Relaxed structures: R-3m Cs2O(0001) on F-43m BeSe(110)

5 cells of Cs2O(0001) on 4 of BeSe(110), with [10-10] along [1-10]; the film is strained by +1.3% and −0.7% in the plane and −0.2% along its normal. The learned potential PET-MAD placed the film on the substrate, for up to three pairs of terminations. DFT then relaxed up to 6 Å on each side of the interface, with the rest of the substrate held and the rest of the film rigid, and the same atoms of each slab alone.

The interface (40 Be, 30 Cs, 15 O and 40 Se atoms), relaxed in r2SCAN+rVV10:
125
Lattice="-7.291 0 0 -3.6455 -10.311 0 0 0 50.4" pbc="T T F"
Se -7.289 -9.103 7.502
Se -3.643 -9.103 7.502
Se -7.289 -3.948 7.502
Se -3.643 -3.948 7.502
Be -9.112 -8.102 8.05
Be -5.466 -8.102 8.05
Be -5.466 -2.946 8.05
Be -1.821 -2.946 8.05
Be -7.288 -10.3 9.38
Be -3.643 -10.3 9.38
Se -9.112 -6.44 9.442
Se -5.467 -6.44 9.442
Be -7.288 -5.144 9.38
Be -3.643 -5.144 9.38
Se -5.467 -1.284 9.442
Se -1.821 -1.284 9.442
Se -7.29 -9.031 11.249
Se -3.645 -9.031 11.249
Se -7.29 -3.875 11.249
Se -3.645 -3.875 11.249
Be -9.112 -7.738 11.271
Be -5.467 -7.738 11.271
Be -5.467 -2.582 11.271
Be -1.821 -2.582 11.271
Se -9.114 -6.444 13.071
Se -5.468 -6.444 13.071
Be -7.291 -5.155 13.071
Be -3.646 -5.155 13.071
Se -5.468 -1.289 13.071
Se -1.823 -1.289 13.071
Be -3.646 0 13.071
Be 0 0 13.071
Se -7.291 -9.022 14.894
Se -3.646 -9.022 14.894
Be -9.114 -7.733 14.894
Be -5.468 -7.733 14.894
Se -7.291 -3.867 14.894
Se -3.646 -3.867 14.894
Be -5.468 -2.578 14.894
Be -1.823 -2.578 14.894
Se -9.114 -6.444 16.716
Se -5.468 -6.444 16.716
Be -7.291 -5.155 16.716
Be -3.646 -5.155 16.716
Se -5.468 -1.289 16.716
Se -1.823 -1.289 16.716
Be -3.646 0 16.716
Be 0 0 16.716
Se -7.291 -9.022 18.539
Se -3.646 -9.022 18.539
Be -9.114 -7.733 18.539
Be -5.468 -7.733 18.539
Se -7.291 -3.867 18.539
Se -3.646 -3.867 18.539
Be -5.468 -2.578 18.539
Be -1.823 -2.578 18.539
Be -7.292 -5.159 20.345
Be -3.646 -5.159 20.344
Be -3.646 -0.004 20.344
Be -0.001 -0.003 20.345
Se -9.115 -6.452 20.371
Se -5.469 -6.452 20.372
Se -5.47 -1.296 20.371
Se -1.823 -1.297 20.373
Se -7.294 -9.01 22.175
Se -3.649 -9.009 22.175
Be -9.117 -7.711 22.238
Be -5.472 -7.71 22.24
Se -7.295 -3.856 22.177
Se -3.649 -3.851 22.172
Be -5.474 -2.555 22.237
Be -1.824 -2.554 22.242
Be -3.65 -5.511 23.54
Be -7.293 -5.512 23.556
Be -7.295 -0.355 23.55
Be -3.648 -0.355 23.551
Se -9.122 -6.505 24.121
Se -5.468 -6.508 24.126
Se -5.474 -1.352 24.122
Se -1.825 -1.35 24.129
Cs -3.66 -9.257 27.34
Cs -7.352 -7.248 27.439
Cs -3.69 -5.137 27.408
Cs -7.321 -3.096 27.359
Cs -3.72 -1.047 27.477
O -4.866 -7.231 28.929
O -1.224 -1.033 28.902
O -8.564 -9.279 29.023
O -8.55 -5.149 28.95
O -4.894 -3.106 29.02
Cs -6.075 -9.289 30.402
Cs -9.774 -7.211 30.434
Cs -6.121 -5.171 30.411
Cs -2.434 -3.098 30.422
Cs -6.15 -1.032 30.437
Cs -8.518 -9.288 33.773
Cs -4.873 -7.225 33.773
Cs -8.518 -5.163 33.773
Cs -4.873 -3.101 33.773
Cs -1.227 -1.039 33.773
O -6.088 -9.288 35.287
O -9.733 -7.225 35.287
O -6.088 -5.163 35.287
O -2.442 -3.101 35.287
O -6.088 -1.039 35.287
Cs -3.657 -9.288 36.8
Cs -7.303 -7.225 36.8
Cs -3.657 -5.163 36.8
Cs -7.303 -3.101 36.8
Cs -3.657 -1.039 36.8
Cs -6.058 -9.289 40.099
Cs -9.704 -7.227 40.099
Cs -6.058 -5.165 40.099
Cs -2.413 -3.103 40.099
Cs -6.058 -1.041 40.099
O -3.636 -9.266 41.562
O -7.282 -7.204 41.562
O -3.636 -5.142 41.562
O -7.282 -3.08 41.562
O -3.636 -1.017 41.562
Cs -8.492 -9.282 43.104
Cs -4.846 -7.22 43.104
Cs -8.492 -5.158 43.104
Cs -4.846 -3.096 43.104
Cs -1.201 -1.034 43.104

The strained slab of R-3m Cs2O(0001) alone (30 Cs and 15 O atoms), relaxed in r2SCAN+rVV10:
45
Lattice="-7.291 0 0 -3.6455 -10.311 0 0 0 28.8" pbc="T T F"
Cs -3.687 -9.294 6.559
Cs -7.346 -7.236 6.559
Cs -3.695 -5.16 6.56
Cs -7.333 -3.111 6.564
Cs -3.7 -1.043 6.569
O -8.553 -9.291 8.083
O -4.911 -7.23 8.052
O -8.554 -5.168 8.066
O -4.909 -3.107 8.082
O -1.266 -1.044 8.058
Cs -6.121 -9.291 9.566
Cs -9.78 -7.225 9.567
Cs -6.129 -5.179 9.567
Cs -2.475 -3.104 9.569
Cs -6.133 -1.044 9.573
Cs -8.536 -9.297 12.879
Cs -4.89 -7.235 12.879
Cs -8.536 -5.173 12.879
Cs -4.89 -3.11 12.879
Cs -1.245 -1.048 12.879
O -6.105 -9.297 14.393
O -9.751 -7.235 14.393
O -6.105 -5.173 14.393
O -2.46 -3.11 14.393
O -6.105 -1.048 14.393
Cs -3.675 -9.297 15.907
Cs -7.321 -7.235 15.907
Cs -3.675 -5.173 15.907
Cs -7.321 -3.11 15.907
Cs -3.675 -1.048 15.907
Cs -6.076 -9.299 19.205
Cs -9.722 -7.236 19.205
Cs -6.076 -5.174 19.205
Cs -2.431 -3.112 19.205
Cs -6.076 -1.05 19.205
O -3.654 -9.275 20.669
O -7.3 -7.213 20.669
O -3.654 -5.151 20.669
O -7.3 -3.089 20.669
O -3.654 -1.027 20.669
Cs -8.51 -9.292 22.21
Cs -4.864 -7.229 22.21
Cs -8.51 -5.167 22.21
Cs -4.864 -3.105 22.21
Cs -1.219 -1.043 22.21
